Relaxed structures from a DFT study of these cases:
- MoCl5 adsorbed on a full inhibitor layer of HCOOH (bound by HCOOH → CHO2* + ½ H2; 7.2 per nm²) on bare Mo(110)
- the reaction [CHO2]* + MoCl5 → Cl* + [CHO2]MoCl4* at a full inhibitor layer of HCOOH (bound by HCOOH → CHO2* + ½ H2; 7.2 per nm²) on bare Mo(110)
- the reaction MoCl5 → MoCl4* + Cl* at a full inhibitor layer of HCOOH (bound by HCOOH → CHO2* + ½ H2; 7.2 per nm²) on bare Mo(110)
- MoCl5 adsorbed on a full inhibitor layer of HCOOH (bound by HCOOH → CHO2* + ½ H2; 7.2 per nm²), less one molecule per cell, on bare Mo(110)
- the reaction MoCl5 → MoCl4* + Cl* at a full inhibitor layer of HCOOH (bound by HCOOH → CHO2* + ½ H2; 7.2 per nm²), less one molecule per cell, on bare Mo(110)

They can include metastable forms and reference structures, such as a clean host or a free molecule. Learned potentials proposed many of the starting structures, and made any amorphous part.

A slab (C11Cl5H11Mo89O22, net moment 1.9 μB), relaxed in r2SCAN+rVV10 with the first 44 atoms held:
138
Lattice="12.9631 0 0 -6.1003 11.8623 0 0 0 27.5" pbc="T T F"
Mo 6.482 0 6
Mo 9.15 0.539 6
Mo 11.819 1.078 6
Mo 1.525 1.618 6
Mo 4.194 2.157 6
Mo 6.863 2.696 6
Mo 9.532 3.235 6
Mo -0.762 3.774 6
Mo 1.906 4.314 6
Mo 4.575 4.853 6
Mo 7.244 5.392 6
Mo -3.05 5.931 6
Mo -0.381 6.47 6
Mo 2.288 7.01 6
Mo 4.957 7.549 6
Mo 7.625 8.088 6
Mo -2.669 8.627 6
Mo 0 9.166 6
Mo 2.669 9.706 6
Mo 5.338 10.245 6
Mo -4.957 10.784 6
Mo -2.288 11.323 6
Mo 0 0 8.223
Mo 2.669 0.539 8.223
Mo 5.338 1.078 8.223
Mo 8.007 1.618 8.223
Mo 10.676 2.157 8.223
Mo 0.381 2.696 8.223
Mo 3.05 3.235 8.223
Mo 5.719 3.774 8.223
Mo 8.388 4.314 8.223
Mo -1.906 4.853 8.223
Mo 0.763 5.392 8.223
Mo 3.431 5.931 8.223
Mo 6.1 6.47 8.223
Mo 8.769 7.01 8.223
Mo -1.525 7.549 8.223
Mo 1.144 8.088 8.223
Mo 3.813 8.627 8.223
Mo 6.482 9.166 8.223
Mo -3.813 9.706 8.223
Mo -1.144 10.245 8.223
Mo 1.525 10.784 8.223
Mo 4.194 11.323 8.223
Mo 9.147 0.547 10.45
Mo 11.815 1.079 10.427
Mo 4.197 2.153 10.446
Mo 6.853 2.692 10.445
Mo 9.537 3.23 10.447
Mo -0.767 3.778 10.448
Mo 1.908 4.313 10.442
Mo 4.576 4.86 10.443
Mo 7.251 5.384 10.444
Mo 9.907 5.931 10.446
Mo -0.377 6.474 10.445
Mo 2.282 7.018 10.442
Mo 4.958 7.539 10.44
Mo 7.625 8.09 10.443
Mo -0.007 9.172 10.445
Mo 2.679 9.71 10.442
Mo 5.334 10.249 10.444
Mo -2.286 11.323 10.428
Mo 0.384 11.857 10.45
Mo 1.529 1.615 10.462
Mo -2.666 8.625 10.451
Mo -4.959 10.786 10.462
Mo 12.955 0.008 12.644
Mo 5.27 1.075 12.628
Mo 8.048 1.606 12.641
Mo 0.399 2.709 12.612
Mo 3.032 3.275 12.62
Mo 5.727 3.752 12.637
Mo 8.355 4.283 12.624
Mo -1.868 4.856 12.628
Mo 0.755 5.44 12.631
Mo 3.45 5.932 12.625
Mo 6.09 6.466 12.624
Mo 8.783 6.962 12.637
Mo -1.561 7.552 12.635
Mo 1.18 8.113 12.621
Mo 3.811 8.645 12.629
Mo 6.503 9.128 12.617
Mo -3.829 9.697 12.622
Mo 1.484 10.789 12.632
Mo 4.261 11.325 12.633
Mo 2.671 0.532 12.654
Mo 10.679 2.152 12.659
Mo -1.15 10.251 12.65
O 0.223 0.109 14.694
O 2.416 0.468 14.716
O 5.257 1.297 14.708
O 8.019 1.34 14.699
O 10.849 2.43 14.686
O 0.63 2.937 14.671
O 2.82 3.293 14.707
O 5.604 3.497 14.703
O 8.36 4.468 14.704
O -1.829 4.636 14.691
O 0.895 5.719 14.696
O 3.673 6.051 14.702
O 5.875 6.357 14.703
O 8.666 6.673 14.706
O -1.56 7.791 14.714
O 1.197 7.923 14.704
O 3.928 8.887 14.68
O 6.716 9.117 14.695
O -4.056 9.48 14.694
O -1.266 10 14.703
O 1.503 11.019 14.695
O 4.252 11.086 14.703
C 7.82 0.246 15.297
C 1.309 0.309 15.304
C 5.411 2.401 15.295
C 1.707 3.175 15.285
C 11.064 3.521 15.285
C 8.497 5.571 15.295
C 4.773 6.213 15.294
C 1.077 6.815 15.29
C -1.434 8.903 15.296
C 7.819 9.232 15.286
C 4.083 9.982 15.292
H 7.848 0.236 16.391
H 1.277 0.353 16.397
H 5.383 2.407 16.389
H 1.661 3.26 16.375
H -1.765 3.493 16.368
H 8.476 5.57 16.389
H 4.77 6.231 16.388
H 1.126 6.804 16.383
H -1.462 8.917 16.39
H 7.835 9.128 16.375
H 4.053 9.976 16.384
Cl 9.355 2.164 17.712
Cl 6.146 10.947 17.768
Cl -0.351 2.289 18.223
Mo 10.858 0.7 18.625
Cl 3.016 10.931 18.619
Cl 10.969 0.858 20.841

A slab (C11H11Mo88O22), relaxed in r2SCAN+rVV10 with the first 44 atoms held:
132
Lattice="12.9631 0 0 -6.1003 11.8623 0 0 0 25" pbc="T T F"
Mo 6.482 0 6
Mo 9.15 0.539 6
Mo 11.819 1.078 6
Mo 1.525 1.618 6
Mo 4.194 2.157 6
Mo 6.863 2.696 6
Mo 9.532 3.235 6
Mo -0.762 3.774 6
Mo 1.906 4.314 6
Mo 4.575 4.853 6
Mo 7.244 5.392 6
Mo -3.05 5.931 6
Mo -0.381 6.47 6
Mo 2.288 7.01 6
Mo 4.957 7.549 6
Mo 7.625 8.088 6
Mo -2.669 8.627 6
Mo 0 9.166 6
Mo 2.669 9.706 6
Mo 5.338 10.245 6
Mo -4.957 10.784 6
Mo -2.288 11.323 6
Mo 0 0 8.223
Mo 2.669 0.539 8.223
Mo 5.338 1.078 8.223
Mo 8.007 1.618 8.223
Mo 10.676 2.157 8.223
Mo 0.381 2.696 8.223
Mo 3.05 3.235 8.223
Mo 5.719 3.774 8.223
Mo 8.388 4.314 8.223
Mo -1.906 4.853 8.223
Mo 0.763 5.392 8.223
Mo 3.431 5.931 8.223
Mo 6.1 6.47 8.223
Mo 8.769 7.01 8.223
Mo -1.525 7.549 8.223
Mo 1.144 8.088 8.223
Mo 3.813 8.627 8.223
Mo 6.482 9.166 8.223
Mo -3.813 9.706 8.223
Mo -1.144 10.245 8.223
Mo 1.525 10.784 8.223
Mo 4.194 11.323 8.223
Mo 11.819 1.08 10.43
Mo 4.198 2.153 10.447
Mo 6.854 2.693 10.448
Mo 9.537 3.228 10.449
Mo 1.907 4.311 10.445
Mo 4.574 4.86 10.443
Mo 7.25 5.384 10.445
Mo 9.908 5.928 10.447
Mo -0.376 6.473 10.447
Mo 2.282 7.018 10.445
Mo 4.957 7.541 10.443
Mo 7.625 8.091 10.445
Mo -0.006 9.173 10.449
Mo 2.678 9.708 10.447
Mo 5.334 10.249 10.446
Mo -2.287 11.322 10.43
Mo 9.147 0.545 10.452
Mo 1.528 1.616 10.463
Mo -0.766 3.778 10.451
Mo -2.665 8.623 10.451
Mo -4.959 10.785 10.463
Mo 0.385 11.856 10.452
Mo -0.005 0.007 12.643
Mo 2.674 0.533 12.643
Mo 5.272 1.073 12.625
Mo 8.047 1.611 12.635
Mo 10.676 2.153 12.649
Mo 0.395 2.706 12.62
Mo 3.027 3.274 12.616
Mo 5.728 3.753 12.632
Mo 8.35 4.289 12.625
Mo -1.869 4.853 12.631
Mo 0.75 5.436 12.63
Mo 3.448 5.934 12.62
Mo 6.084 6.468 12.621
Mo 8.781 6.965 12.63
Mo -1.563 7.548 12.631
Mo 1.181 8.112 12.624
Mo 3.805 8.649 12.632
Mo 6.503 9.127 12.616
Mo -3.826 9.696 12.619
Mo -1.144 10.249 12.649
Mo 1.484 10.791 12.635
Mo 4.26 11.329 12.625
O 0.235 0.082 14.725
O 2.436 0.456 14.725
O 5.249 1.296 14.718
O 8.02 1.368 14.721
O 10.79 2.407 14.716
O 0.619 2.919 14.707
O 2.815 3.292 14.713
O 5.593 3.501 14.711
O 8.333 4.484 14.721
O -1.865 4.62 14.722
O 0.878 5.71 14.711
O 3.662 6.046 14.711
O 5.869 6.354 14.712
O 8.653 6.692 14.711
O -1.567 7.781 14.722
O 1.198 7.918 14.72
O 3.937 8.899 14.712
O 6.716 9.109 14.713
O -4.052 9.482 14.706
O -1.26 9.995 14.717
O 1.511 11.034 14.721
O 4.281 11.105 14.718
C 1.336 0.269 15.306
C 7.815 0.27 15.301
C 5.391 2.405 15.294
C 1.706 3.175 15.29
C 10.968 3.507 15.298
C 8.463 5.594 15.296
C 4.765 6.2 15.294
C 1.069 6.807 15.295
C -1.438 8.895 15.298
C 7.825 9.226 15.29
C 4.139 9.996 15.294
H 1.336 0.268 16.403
H 7.815 0.27 16.397
H 5.338 2.417 16.389
H 1.682 3.292 16.38
H 11.005 3.497 16.394
H 8.414 5.608 16.391
H 4.765 6.199 16.39
H 1.118 6.794 16.391
H -1.475 8.905 16.394
H 7.849 9.11 16.38
H 4.19 9.984 16.389

A slab (C11Cl5H11Mo89O22, net moment 2.4 μB), relaxed in r2SCAN+rVV10 with the first 44 atoms held:
138
Lattice="12.9631 0 0 -6.1003 11.8623 0 0 0 27.5" pbc="T T F"
Mo 6.482 0 6
Mo 9.15 0.539 6
Mo 11.819 1.078 6
Mo 1.525 1.618 6
Mo 4.194 2.157 6
Mo 6.863 2.696 6
Mo 9.532 3.235 6
Mo -0.762 3.774 6
Mo 1.906 4.314 6
Mo 4.575 4.853 6
Mo 7.244 5.392 6
Mo -3.05 5.931 6
Mo -0.381 6.47 6
Mo 2.288 7.01 6
Mo 4.957 7.549 6
Mo 7.625 8.088 6
Mo -2.669 8.627 6
Mo 0 9.166 6
Mo 2.669 9.706 6
Mo 5.338 10.245 6
Mo -4.957 10.784 6
Mo -2.288 11.323 6
Mo 0 0 8.223
Mo 2.669 0.539 8.223
Mo 5.338 1.078 8.223
Mo 8.007 1.618 8.223
Mo 10.676 2.157 8.223
Mo 0.381 2.696 8.223
Mo 3.05 3.235 8.223
Mo 5.719 3.774 8.223
Mo 8.388 4.314 8.223
Mo -1.906 4.853 8.223
Mo 0.763 5.392 8.223
Mo 3.431 5.931 8.223
Mo 6.1 6.47 8.223
Mo 8.769 7.01 8.223
Mo -1.525 7.549 8.223
Mo 1.144 8.088 8.223
Mo 3.813 8.627 8.223
Mo 6.482 9.166 8.223
Mo -3.813 9.706 8.223
Mo -1.144 10.245 8.223
Mo 1.525 10.784 8.223
Mo 4.194 11.323 8.223
Mo 9.149 0.554 10.437
Mo 11.833 1.078 10.45
Mo 4.198 2.158 10.444
Mo 9.535 3.224 10.439
Mo 1.906 4.304 10.439
Mo 9.896 5.929 10.444
Mo -0.374 6.468 10.44
Mo 2.284 7.021 10.434
Mo 4.968 7.533 10.442
Mo 7.615 8.098 10.446
Mo -2.664 8.617 10.435
Mo -0.007 9.172 10.435
Mo 2.689 9.709 10.439
Mo -2.288 11.329 10.411
Mo 0.389 11.854 10.439
Mo 1.527 1.616 10.477
Mo 6.845 2.694 10.457
Mo -0.763 3.775 10.457
Mo 4.574 4.854 10.463
Mo 7.226 5.375 10.485
Mo 5.352 10.253 10.47
Mo -4.957 10.787 10.472
Mo 5.292 1.027 12.577
Mo 8.042 1.617 12.636
Mo 10.666 2.16 12.642
Mo 0.389 2.743 12.627
Mo 3.045 3.261 12.616
Mo 8.364 4.257 12.62
Mo -1.876 4.852 12.609
Mo 0.749 5.465 12.646
Mo 3.367 5.984 12.561
Mo 6.088 6.488 12.636
Mo 8.816 6.945 12.633
Mo -1.555 7.535 12.609
Mo 1.166 8.136 12.59
Mo 3.771 8.69 12.626
Mo 6.483 9.13 12.641
Mo -3.742 9.675 12.555
Mo -1.147 10.213 12.645
Mo 1.486 10.803 12.605
Mo 4.236 11.371 12.607
Mo 2.669 0.541 12.655
Mo -0.012 0.067 12.755
Mo 5.712 3.66 12.806
O 5.551 5.256 14.3
O 7.006 10.329 14.332
O 2.41 0.576 14.74
O 0.197 0.829 14.744
O 5.174 0.814 14.662
O 8.014 1.342 14.711
O 10.804 2.434 14.7
O 0.664 3.299 14.658
O 2.882 3.398 14.717
O 8.351 4.445 14.708
O -1.859 4.643 14.694
O 0.85 5.866 14.707
O 3.548 6.08 14.733
O 8.875 6.61 14.693
O -1.55 7.73 14.695
Cl 6.293 7.791 14.742
O 1.182 8.062 14.685
O 3.738 9.028 14.68
O -3.914 9.544 14.688
O -1.221 9.932 14.695
O 1.511 11.012 14.683
O 4.256 11.193 14.696
O 5.631 2.974 14.869
C 4.583 5.518 15.112
C -4.991 9.985 15.119
C 7.828 0.236 15.281
C 1.306 0.779 15.327
C 5.356 1.852 15.345
C 1.749 3.48 15.265
C 10.988 3.533 15.281
C 8.617 5.535 15.287
C 1.047 6.966 15.283
C -1.419 8.837 15.282
C 3.989 10.104 15.276
H 4.717 5.224 16.154
H -5.15 10.11 16.191
H 1.711 3.722 16.332
H 7.857 0.218 16.377
H 1.324 0.927 16.413
H 5.277 1.764 16.436
H 11.04 3.525 16.375
H 8.618 5.549 16.382
H 1.099 6.969 16.377
H -1.474 8.847 16.375
H 3.977 10.094 16.37
Cl 4.19 7.518 17.915
Cl 8.18 7.923 18.017
Cl 6.149 10.753 18.126
Mo 6.083 8.542 18.698
Cl 5.793 8.318 20.921

A slab (C11Cl5H11Mo89O22, net moment 2 μB), relaxed in r2SCAN+rVV10 with the first 44 atoms held:
138
Lattice="12.9631 0 0 -6.1003 11.8623 0 0 0 27.5" pbc="T T F"
Mo 6.482 0 6
Mo 9.15 0.539 6
Mo 11.819 1.078 6
Mo 1.525 1.618 6
Mo 4.194 2.157 6
Mo 6.863 2.696 6
Mo 9.532 3.235 6
Mo -0.762 3.774 6
Mo 1.906 4.314 6
Mo 4.575 4.853 6
Mo 7.244 5.392 6
Mo -3.05 5.931 6
Mo -0.381 6.47 6
Mo 2.288 7.01 6
Mo 4.957 7.549 6
Mo 7.625 8.088 6
Mo -2.669 8.627 6
Mo 0 9.166 6
Mo 2.669 9.706 6
Mo 5.338 10.245 6
Mo -4.957 10.784 6
Mo -2.288 11.323 6
Mo 0 0 8.223
Mo 2.669 0.539 8.223
Mo 5.338 1.078 8.223
Mo 8.007 1.618 8.223
Mo 10.676 2.157 8.223
Mo 0.381 2.696 8.223
Mo 3.05 3.235 8.223
Mo 5.719 3.774 8.223
Mo 8.388 4.314 8.223
Mo -1.906 4.853 8.223
Mo 0.763 5.392 8.223
Mo 3.431 5.931 8.223
Mo 6.1 6.47 8.223
Mo 8.769 7.01 8.223
Mo -1.525 7.549 8.223
Mo 1.144 8.088 8.223
Mo 3.813 8.627 8.223
Mo 6.482 9.166 8.223
Mo -3.813 9.706 8.223
Mo -1.144 10.245 8.223
Mo 1.525 10.784 8.223
Mo 4.194 11.323 8.223
Mo 9.146 0.553 10.436
Mo 11.826 1.071 10.448
Mo 4.197 2.154 10.423
Mo 6.854 2.704 10.449
Mo 9.534 3.233 10.443
Mo 4.57 4.861 10.444
Mo -0.378 6.459 10.445
Mo 2.283 7.024 10.432
Mo -2.661 8.615 10.442
Mo -0.008 9.174 10.438
Mo 2.688 9.714 10.432
Mo -2.285 11.323 10.408
Mo 0.39 11.859 10.442
Mo 1.522 1.617 10.459
Mo -0.763 3.768 10.466
Mo 1.895 4.326 10.473
Mo 7.235 5.395 10.482
Mo 9.902 5.932 10.46
Mo 4.967 7.533 10.484
Mo 7.614 8.091 10.471
Mo 5.346 10.251 10.461
Mo -4.959 10.783 10.459
Mo 1.14 8.144 12.54
Mo 2.712 0.528 12.601
Mo 5.288 1.049 12.6
Mo 8.045 1.626 12.629
Mo 10.649 2.161 12.631
Mo 3.073 3.224 12.569
Mo 5.742 3.713 12.647
Mo 8.343 4.29 12.646
Mo -1.865 4.855 12.601
Mo 0.806 5.379 12.648
Mo 8.849 6.953 12.65
Mo -1.526 7.533 12.644
Mo 3.767 8.698 12.614
Mo -3.756 9.692 12.572
Mo -1.14 10.241 12.63
Mo 1.496 10.821 12.625
Mo 4.22 11.357 12.613
Mo 0.004 0.031 12.676
Mo 0.394 2.691 12.654
Mo 3.397 5.969 12.659
Mo 6.021 6.465 12.675
Mo 6.511 9.203 12.666
O 4.725 5.742 14.312
O 1.942 6.07 14.45
O 0.343 1.205 14.49
O 0.707 3.813 14.498
O 6.934 10.478 14.466
O 2.48 0.606 14.73
O 5.26 1.156 14.697
O 8.028 1.397 14.714
O 10.815 2.426 14.701
O 5.685 3.336 14.714
O 2.888 3.4 14.692
O 8.369 4.494 14.74
O -1.851 4.637 14.696
O 9.043 6.619 14.725
O -1.442 7.799 14.711
Cl 6.539 7.773 14.678
O 1.229 8.157 14.704
O 3.849 8.964 14.705
O -3.96 9.667 14.712
O -1.194 10.015 14.696
O 1.509 11.07 14.698
O 4.238 11.16 14.708
C 1.394 1.006 15.194
C 1.794 3.762 15.177
C 1.686 7.105 15.17
C -5.017 10.122 15.179
C 7.82 0.298 15.291
C 5.442 2.246 15.294
C 10.996 3.526 15.28
C 8.74 5.557 15.316
C -1.323 8.913 15.289
C 4.054 10.059 15.291
C 4.913 5.62 15.58
H 5.951 5.52 15.899
H 1.75 4.043 16.233
H 1.892 7.014 16.24
H 1.317 1.21 16.269
H -5.12 10.23 16.265
H 7.823 0.289 16.386
H 5.39 2.257 16.388
H 11.052 3.518 16.375
H 8.792 5.547 16.412
O 3.985 5.601 16.405
H -1.33 8.921 16.384
H 4.076 10.046 16.387
Cl 4.916 7.891 18.103
Cl 5.856 4.185 18.347
Cl 2.01 5.296 18.569
Mo 4.245 5.775 18.57
Cl 4.42 5.958 20.844

A slab (C11H11Mo88O22), relaxed in r2SCAN+rVV10 with the first 44 atoms held:
132
Lattice="12.9631 0 0 -6.1003 11.8623 0 0 0 25" pbc="T T F"
Mo 6.482 0 6
Mo 9.15 0.539 6
Mo 11.819 1.078 6
Mo 1.525 1.618 6
Mo 4.194 2.157 6
Mo 6.863 2.696 6
Mo 9.532 3.235 6
Mo -0.762 3.774 6
Mo 1.906 4.314 6
Mo 4.575 4.853 6
Mo 7.244 5.392 6
Mo -3.05 5.931 6
Mo -0.381 6.47 6
Mo 2.288 7.01 6
Mo 4.957 7.549 6
Mo 7.625 8.088 6
Mo -2.669 8.627 6
Mo 0 9.166 6
Mo 2.669 9.706 6
Mo 5.338 10.245 6
Mo -4.957 10.784 6
Mo -2.288 11.323 6
Mo 0 0 8.223
Mo 2.669 0.539 8.223
Mo 5.338 1.078 8.223
Mo 8.007 1.618 8.223
Mo 10.676 2.157 8.223
Mo 0.381 2.696 8.223
Mo 3.05 3.235 8.223
Mo 5.719 3.774 8.223
Mo 8.388 4.314 8.223
Mo -1.906 4.853 8.223
Mo 0.763 5.392 8.223
Mo 3.431 5.931 8.223
Mo 6.1 6.47 8.223
Mo 8.769 7.01 8.223
Mo -1.525 7.549 8.223
Mo 1.144 8.088 8.223
Mo 3.813 8.627 8.223
Mo 6.482 9.166 8.223
Mo -3.813 9.706 8.223
Mo -1.144 10.245 8.223
Mo 1.525 10.784 8.223
Mo 4.194 11.323 8.223
Mo 11.82 1.083 10.431
Mo 4.194 2.148 10.442
Mo 6.853 2.693 10.447
Mo 1.897 4.305 10.44
Mo 4.563 4.858 10.45
Mo 7.249 5.388 10.449
Mo 9.907 5.93 10.448
Mo -0.376 6.473 10.448
Mo 4.968 7.544 10.449
Mo 7.636 8.096 10.44
Mo 2.679 9.708 10.448
Mo 5.338 10.253 10.442
Mo -2.287 11.318 10.431
Mo 9.148 0.547 10.452
Mo 1.526 1.615 10.464
Mo 9.538 3.232 10.452
Mo -0.767 3.781 10.455
Mo 2.283 7.013 10.454
Mo -2.665 8.62 10.457
Mo -0.006 9.17 10.452
Mo -4.957 10.787 10.465
Mo 0.384 11.855 10.452
Mo -0.001 0.008 12.648
Mo 2.672 0.532 12.648
Mo 5.27 1.072 12.63
Mo 8.05 1.608 12.633
Mo 0.4 2.707 12.628
Mo 3.032 3.27 12.611
Mo 5.736 3.732 12.618
Mo 8.357 4.285 12.619
Mo -1.862 4.862 12.637
Mo 0.774 5.437 12.635
Mo 3.452 5.904 12.595
Mo 6.081 6.501 12.581
Mo 8.749 6.964 12.634
Mo -1.57 7.54 12.637
Mo 1.179 8.116 12.626
Mo 3.797 8.671 12.62
Mo 6.503 9.131 12.614
Mo -3.83 9.695 12.627
Mo 1.481 10.792 12.633
Mo 4.263 11.333 12.628
Mo 10.682 2.156 12.653
Mo -1.148 10.246 12.655
O 4.78 6.216 14.273
O 0.235 0.084 14.729
O 2.434 0.467 14.728
O 5.254 1.313 14.721
O 8.027 1.365 14.718
O 10.812 2.414 14.718
O 0.654 2.942 14.713
O 2.846 3.334 14.702
O 5.629 3.512 14.701
O 8.354 4.447 14.728
O -1.843 4.627 14.729
O 1.007 5.721 14.706
O 8.509 6.673 14.729
O -1.583 7.771 14.728
O 1.196 7.939 14.724
O 3.916 8.91 14.692
O 6.695 9.056 14.723
O -4.079 9.477 14.715
O -1.269 9.983 14.72
O 1.503 11.036 14.718
O 4.273 11.11 14.723
C 1.334 0.283 15.311
C 7.814 0.269 15.299
C 5.408 2.424 15.293
C 1.741 3.224 15.29
C 10.995 3.512 15.303
C 8.431 5.555 15.31
C 1.134 6.825 15.303
C -1.444 8.884 15.304
C 7.803 9.206 15.299
C 4.115 9.997 15.29
C 4.742 6.21 15.592
H 5.742 6.363 16.032
O 3.742 6.063 16.251
H 1.332 0.296 16.408
H 7.813 0.27 16.395
H 5.349 2.446 16.387
H 1.724 3.373 16.374
H 11.044 3.497 16.397
H 8.42 5.558 16.407
H 1.195 6.807 16.394
H -1.473 8.895 16.399
H 7.828 9.101 16.391
H 4.148 9.972 16.385

A slab (C11Cl5H11Mo89O22, net moment 2 μB), relaxed in r2SCAN+rVV10 with the first 44 atoms held:
138
Lattice="12.9631 0 0 -6.1003 11.8623 0 0 0 27.5" pbc="T T F"
Mo 6.482 0 6
Mo 9.15 0.539 6
Mo 11.819 1.078 6
Mo 1.525 1.618 6
Mo 4.194 2.157 6
Mo 6.863 2.696 6
Mo 9.532 3.235 6
Mo -0.762 3.774 6
Mo 1.906 4.314 6
Mo 4.575 4.853 6
Mo 7.244 5.392 6
Mo -3.05 5.931 6
Mo -0.381 6.47 6
Mo 2.288 7.01 6
Mo 4.957 7.549 6
Mo 7.625 8.088 6
Mo -2.669 8.627 6
Mo 0 9.166 6
Mo 2.669 9.706 6
Mo 5.338 10.245 6
Mo -4.957 10.784 6
Mo -2.288 11.323 6
Mo 0 0 8.223
Mo 2.669 0.539 8.223
Mo 5.338 1.078 8.223
Mo 8.007 1.618 8.223
Mo 10.676 2.157 8.223
Mo 0.381 2.696 8.223
Mo 3.05 3.235 8.223
Mo 5.719 3.774 8.223
Mo 8.388 4.314 8.223
Mo -1.906 4.853 8.223
Mo 0.763 5.392 8.223
Mo 3.431 5.931 8.223
Mo 6.1 6.47 8.223
Mo 8.769 7.01 8.223
Mo -1.525 7.549 8.223
Mo 1.144 8.088 8.223
Mo 3.813 8.627 8.223
Mo 6.482 9.166 8.223
Mo -3.813 9.706 8.223
Mo -1.144 10.245 8.223
Mo 1.525 10.784 8.223
Mo 4.194 11.323 8.223
Mo 11.814 1.077 10.435
Mo 4.197 2.16 10.446
Mo 6.846 2.693 10.44
Mo 9.501 3.197 10.385
Mo -0.761 3.77 10.43
Mo 7.254 5.383 10.438
Mo 4.96 7.541 10.444
Mo 7.636 8.097 10.437
Mo 2.679 9.704 10.444
Mo 5.338 10.244 10.445
Mo -2.287 11.332 10.427
Mo 0.388 11.856 10.449
Mo 9.148 0.539 10.453
Mo 1.528 1.626 10.462
Mo 1.908 4.331 10.47
Mo 4.571 4.869 10.454
Mo -3.045 5.935 10.452
Mo -0.37 6.482 10.489
Mo 2.28 7.014 10.469
Mo -2.654 8.632 10.46
Mo -0.013 9.164 10.462
Mo -4.957 10.791 10.46
Mo -1.997 4.731 12.437
Mo 2.662 0.555 12.633
Mo 5.276 1.109 12.641
Mo 8.051 1.623 12.618
Mo 0.393 2.716 12.616
Mo 3.03 3.274 12.62
Mo 5.743 3.762 12.622
Mo 8.376 4.268 12.64
Mo 6.131 6.467 12.604
Mo 8.79 6.985 12.612
Mo 1.19 8.154 12.629
Mo 3.824 8.65 12.641
Mo 6.522 9.133 12.616
Mo -3.814 9.702 12.621
Mo -1.158 10.296 12.615
Mo 4.255 11.303 12.614
Mo -6.094 11.859 12.644
Mo 10.699 2.155 12.669
Mo 0.761 5.44 12.736
Mo 3.48 5.936 12.661
Mo 1.492 10.793 12.65
Mo -1.557 7.614 12.815
Cl -1.245 5.571 14.481
O 0.233 0.121 14.721
O 2.431 0.489 14.713
O 5.271 1.369 14.711
O 8.036 1.4 14.712
O 10.798 2.149 14.651
O 0.63 2.975 14.69
O 2.833 3.293 14.714
O 5.651 3.563 14.706
O 8.518 4.509 14.705
O 1.406 5.822 14.743
O 3.894 6.057 14.727
O 6.084 6.38 14.692
O 8.77 6.722 14.694
O 1.273 8.043 14.736
O 3.978 8.902 14.716
O 6.739 9.133 14.706
O -4.039 9.546 14.709
O -1.215 10.396 14.696
O 1.534 11.07 14.719
O 4.297 11.108 14.716
O -1.554 8.209 14.861
C 1.333 0.32 15.305
C 7.829 0.307 15.3
C 5.434 2.472 15.296
C 1.719 3.199 15.29
C 8.651 5.618 15.289
C 4.998 6.209 15.299
C 1.423 6.937 15.32
C 7.842 9.273 15.292
C 4.17 10 15.3
C -1.406 9.349 15.361
C 10.78 2.249 15.904
H 7.822 0.314 16.397
H 1.328 0.353 16.401
H 5.393 2.481 16.39
H 1.682 3.302 16.38
H 8.684 5.615 16.383
H 5.018 6.19 16.394
H 1.572 6.947 16.405
H 7.862 9.165 16.382
H 4.225 9.991 16.394
H 10.564 1.328 16.461
O 11 3.324 16.503
H -1.443 9.435 16.453
Cl -1.568 5.768 18.058
Cl -0.129 2.131 18.525
Cl 8.981 2.745 18.617
Mo 11.088 3.593 18.626
Cl -1.754 3.924 20.894
